Relaxed structures: F-43m ZnTe(110) on F-43m ScPtSb(110)

1 cell of ZnTe(110) on 1 of ScPtSb(110), with [1-10] along [1-10]; the film is strained by +4.2% and +4.2% in the plane and −2.3% along its normal. The learned potential PET-MAD placed the film on the substrate, for up to three pairs of terminations. DFT then relaxed up to 6 Å on each side of the interface, with the rest of the substrate held and the rest of the film rigid, and the same atoms of each slab alone.

The interface (10 Pt, 10 Sb, 10 Sc, 9 Te and 9 Zn atoms), relaxed in r2SCAN+rVV10:
48
Lattice="4.482 0 0 0 6.3384 0 0 0 53.76" pbc="T T F"
Sb 2.244 6.236 7.154
Sc 2.244 3.084 7.434
Pt 0.001 1.497 7.517
Sb 0 3.183 9.586
Pt 2.238 4.739 9.583
Sc 0.001 6.318 9.567
Sb 2.241 0 11.818
Pt 0 1.585 11.818
Sc 2.241 3.169 11.818
Sc 0 0 14.059
Sb 0 3.169 14.059
Pt 2.241 4.754 14.059
Sb 2.241 0 16.3
Pt 0 1.585 16.3
Sc 2.241 3.169 16.3
Sc 0 0 18.541
Sb 0 3.169 18.541
Pt 2.241 4.754 18.541
Sb 2.241 0 20.782
Pt 0 1.585 20.782
Sc 2.241 3.169 20.782
Sb 0.001 3.166 23.022
Pt 2.241 4.753 23.018
Sc 0 6.332 23.013
Sb 2.242 0.018 25.225
Pt 0.001 1.564 25.265
Sc 2.242 3.164 25.271
Pt 2.242 4.778 27.359
Sb 0.001 3.184 27.509
Sc 0.001 6.329 27.474
Te 2.243 0.033 29.694
Zn 0.002 1.797 29.728
Zn 2.245 4.781 31.809
Te 0.004 3.28 31.857
Te 2.248 0.095 33.909
Zn 0.007 1.606 33.932
Te 0.007 3.268 36.012
Zn 2.249 4.799 36.013
Te 2.248 0.099 38.114
Zn 0.008 1.629 38.114
Te 0.007 3.268 40.215
Zn 2.249 4.799 40.215
Te 2.248 0.084 42.323
Zn 0.007 1.619 42.297
Te 0.003 3.271 44.409
Zn 2.247 4.791 44.463
Zn 0.003 1.155 45.937
Te 2.246 6.31 46.62

The strained slab of F-43m ZnTe(110) alone (9 Te and 9 Zn atoms), relaxed in r2SCAN+rVV10:
18
Lattice="4.482 0 0 0 6.3384 0 0 0 30.24" pbc="T T F"
Te 2.247 6.295 6.616
Zn 0.007 1.143 7.299
Te 0.008 3.259 8.829
Zn 2.251 4.776 8.775
Te 2.252 0.068 10.914
Zn 0.013 1.601 10.938
Te 0.01 3.249 13.016
Zn 2.251 4.78 13.016
Te 2.251 0.08 15.117
Zn 0.01 1.611 15.117
Te 0.01 3.249 17.218
Zn 2.251 4.78 17.218
Te 2.25 0.066 19.326
Zn 0.01 1.6 19.3
Te 0.006 3.252 21.412
Zn 2.249 4.772 21.466
Zn 0.006 1.137 22.94
Te 2.248 6.292 23.624
